Relaxed point defects in GeSn2O6 (P42/mnm)

Each is one defect in a periodic cell, named by the atoms that it adds and removes. Nearby atoms may have rearranged, and its site needn't be the most stable one. Unless it was free, the lattice is the bulk crystal's, which may come from another functional.

Sn in place of one O atom (Ge10O59Sn21, charge +4), loosely relaxed in r2SCAN+rVV10:
90
Lattice="0 4.6323 9.2562 9.2646 4.6323 0 -4.6323 9.2646 0" pbc="T T T"
O 1.387 1.329 0.023
O -1.344 3.288 0.011
O 3.267 8.047 0.032
O 6.037 10.613 0.048
Ge 4.634 13.895 0.05
O 3.256 12.569 0.083
Sn 2.456 2.385 1.44
O 5.37 3.764 1.443
O -0.802 5.474 1.446
O 3.756 5.568 1.423
O 0.841 8.384 1.434
O 5.512 8.399 1.405
O 0.906 3.727 1.456
O 8.403 5.511 1.488
Sn 6.923 6.931 1.497
Sn -2.114 6.969 1.477
Sn 2.286 6.961 1.499
O -0.838 10.151 1.463
Sn 2.122 11.585 1.514
O -3.705 8.347 1.555
O 3.876 10.381 1.638
Sn 0.079 4.677 3.084
Sn 4.593 4.718 3.079
Sn 4.649 9.056 3.067
Sn 0.02 9.239 3.095
Sn -4.347 10.645 3.096
Sn 4.674 12.016 3.102
O 3.15 3.18 3.178
O 1.472 6.096 3.174
O 6.034 6.177 3.183
O 8.013 7.682 3.151
O -1.366 7.765 3.194
O 3.108 7.852 3.164
O 1.407 10.693 3.204
O 6.164 10.656 3.153
O 2.858 12.662 3.181
O 3.816 10.449 4.464
O 0.981 3.586 4.611
O -0.909 5.533 4.635
O 3.657 5.647 4.633
Ge 2.297 6.975 4.637
O 0.943 8.3 4.648
O 5.656 8.34 4.636
O -0.995 10.239 4.605
O 0.804 12.948 4.643
O 5.677 12.933 4.567
O 3.669 14.869 4.622
Ge -2.126 6.922 4.693
Ge 6.937 6.946 4.669
Ge 2.124 11.653 4.655
Ge -2.137 11.699 4.753
O 3.181 7.907 6.038
O -3.144 10.701 6.036
O 3.15 12.506 6.022
O 1.468 6.053 6.066
O -1.388 7.831 6.103
O 7.847 7.838 6.066
O 1.47 10.704 6.084
O 6.129 10.729 6.054
Sn 4.648 13.891 6.135
O 1.48 15.36 6.097
Sn 0.041 4.606 6.215
Sn 0.015 9.29 6.182
Sn 4.651 9.328 6.154
O -1.425 12.529 6.178
Sn -0.003 13.996 6.201
Sn 2.305 6.96 7.68
Sn -2.339 11.548 7.731
Sn 6.977 11.585 7.724
Sn 2.341 11.653 7.718
Sn 2.365 16.275 7.726
O 0.866 8.374 7.795
O 5.513 8.425 7.784
O -0.867 10.142 7.809
O 8.416 10.132 7.831
O 3.804 10.241 7.767
O 5.517 13.032 7.775
O 0.882 13.054 7.785
O -0.856 14.839 7.827
O 3.832 14.842 7.792
O -3.778 12.982 7.86
O 3.273 7.995 9.166
Ge 0.032 9.242 9.23
Ge 4.625 9.321 9.211
O 1.377 10.615 9.219
O 6 10.606 9.241
O -1.33 12.587 9.198
Ge 0.017 13.905 9.228
Ge 4.675 13.949 9.217
O 1.381 15.224 9.216

Sn in place of one O atom (Ge10O59Sn21, charge +6), loosely relaxed in r2SCAN+rVV10:
90
Lattice="0 4.6323 9.2562 9.2646 4.6323 0 -4.6323 9.2646 0" pbc="T T T"
O 1.249 6.021 0.018
O 5.98 6.01 0.062
O 3.35 12.489 0.066
Sn 2.425 2.382 1.405
O -0.989 5.37 1.398
O 3.661 5.453 1.362
O -3.591 8.475 1.413
O 0.957 8.47 1.37
O 3.634 10.072 1.423
O 0.925 3.755 1.527
O 5.508 3.813 1.461
O 8.475 5.46 1.535
Sn -2.322 6.889 1.476
Sn 2.355 6.996 1.472
Sn 7.056 6.959 1.537
O 5.601 8.443 1.456
O -0.953 10.055 1.486
Sn 2.15 11.498 1.492
Sn 0.004 4.849 3.031
Sn 4.589 4.803 2.985
Sn 0.021 9.054 3.031
Sn 4.611 9.291 3.02
Sn 4.538 13.484 2.989
O 1.406 6.253 3.133
O -1.358 7.62 3.141
O 3.317 7.744 3.128
O 5.894 10.862 3.134
O 6.096 6.144 3.175
O 1.16 10.765 3.223
O 3.032 12.28 3.173
O -1.444 12.372 3.156
O 8.082 7.675 3.312
O 3.77 14.654 4.548
O 1.084 4.047 4.617
O -1.14 5.491 4.606
O 3.634 5.573 4.599
Ge 2.385 7.014 4.587
Ge 6.742 7.088 4.601
O 1.096 8.38 4.618
O 5.671 8.497 4.6
O -1.065 9.976 4.589
O 3.56 10.086 4.602
Ge 2.3 11.377 4.618
Ge 6.909 11.542 4.598
Ge -0.653 11.677 4.619
O 0.761 12.878 4.577
O 5.723 13.029 4.56
Sn -4.288 11.555 4.808
O 6.12 6.146 6.036
O 1.415 6.256 6.045
O 8.043 7.71 5.961
O 1.171 10.785 6.001
O 3.091 12.335 6.009
O -1.373 7.632 6.073
O 3.344 7.737 6.05
O 5.906 10.87 6.062
O -1.334 12.428 6.086
Sn -0.031 4.927 6.214
Sn 0.002 9.074 6.197
Sn 4.619 9.301 6.18
O -3.293 10.568 6.168
Sn 4.638 13.574 6.238
Sn -0.012 14.062 6.215
Sn 2.365 6.988 7.683
O 5.654 8.483 7.746
Sn -2.316 11.549 7.694
Sn 2.204 11.542 7.712
Sn 6.915 11.541 7.747
O -3.731 13.081 7.712
O 3.713 14.663 7.74
Sn 2.414 16.222 7.734
O 0.99 8.454 7.826
O -0.938 10.025 7.758
O 3.701 10.119 7.786
O 0.901 13.099 7.758
O -0.983 14.712 7.821
O 8.288 10.066 7.868
O 5.571 13.011 7.881
O 1.328 6.055 9.223
O -1.237 7.808 9.236
O 3.418 7.883 9.177
Ge 0.001 9.232 9.233
Ge 4.688 9.289 9.207
O -1.297 12.457 9.224
O 3.32 12.493 9.182
Ge -4.582 13.889 9.245
Ge -0.038 13.871 9.223
O 1.232 15.313 9.168
O 5.884 15.305 9.221
Ge 4.608 13.895 9.254

Sn in place of one O atom (Ge10O59Sn21, charge +5, atomic moments summing to 0.8 μB), loosely relaxed in r2SCAN+rVV10:
90
Lattice="0 4.6323 9.2562 9.2646 4.6323 0 -4.6323 9.2646 0" pbc="T T T"
O 1.322 1.41 0.008
O 5.936 5.995 0.046
O -1.311 7.858 0.017
O 3.316 12.504 0.042
Sn 2.418 2.387 1.433
O -0.955 5.446 1.396
O 3.64 5.434 1.387
O 5.53 8.417 1.419
O -3.681 8.461 1.44
O 0.954 8.471 1.393
O 0.928 3.776 1.519
O 5.46 3.779 1.474
O 8.403 5.489 1.464
Sn -2.389 6.886 1.498
Sn 2.304 6.955 1.497
Sn 7.003 6.991 1.514
O -0.926 10.081 1.499
O 3.63 10.075 1.467
Sn 2.182 11.527 1.482
Sn 4.625 4.849 3.007
Sn -0.015 9.031 3.03
Sn 4.629 9.207 3.043
Sn 4.489 13.679 3.001
Sn -0.07 4.768 3.062
O 1.341 6.209 3.148
O 3.247 7.725 3.148
O 6.176 6.09 3.184
O -1.462 7.685 3.151
O 7.879 7.841 3.158
O 5.909 10.781 3.162
O 3.096 12.304 3.158
O 1.129 10.818 3.319
O -1.366 12.301 3.253
Sn -3.175 11.265 4.394
O 3.94 14.971 4.539
O 0.939 3.874 4.6
O -1.102 5.558 4.634
O 3.591 5.551 4.596
Ge 2.311 6.953 4.604
Ge 6.975 7.061 4.603
O 5.631 8.339 4.607
O 1.028 8.364 4.632
O -1.114 10.033 4.591
O 3.572 10.042 4.61
Ge 2.457 11.418 4.62
Ge 6.866 11.526 4.613
Ge -0.252 11.614 4.642
O 0.9 13.017 4.578
O 5.636 13.047 4.575
O 1.141 10.837 5.909
O 1.351 6.165 6.043
O -1.253 12.37 6.001
O 3.137 12.38 6.02
O 1.536 15.352 6.016
O -1.504 7.727 6.071
O 3.259 7.713 6.061
O 7.905 7.791 6.058
O 5.913 10.782 6.054
Sn -0.055 4.714 6.187
Sn -0.039 9.046 6.221
Sn 4.632 9.207 6.17
Sn 4.587 13.79 6.229
Sn -0.011 14.091 6.204
O -3.292 10.657 6.257
Sn 2.289 6.93 7.684
O 3.672 10.104 7.746
Sn 6.869 11.529 7.728
Sn -2.269 11.599 7.717
Sn 2.243 11.58 7.721
Sn 2.372 16.243 7.708
O 0.959 8.439 7.828
O 5.578 8.447 7.789
O -0.894 10.08 7.758
O 8.326 10.105 7.832
O 5.482 12.994 7.834
O -3.693 13.092 7.768
O 0.874 13.079 7.758
O -0.986 14.708 7.822
O 3.655 14.678 7.799
Ge 0.017 4.639 9.236
O -1.298 7.859 9.208
O 3.359 7.878 9.169
Ge -0.015 9.25 9.247
Ge 4.631 9.276 9.209
O 1.266 10.647 9.247
O 3.286 12.489 9.226
Ge -0.032 13.88 9.233
O 1.234 15.304 9.187
O 5.894 15.284 9.213
Ge 4.583 13.889 9.254
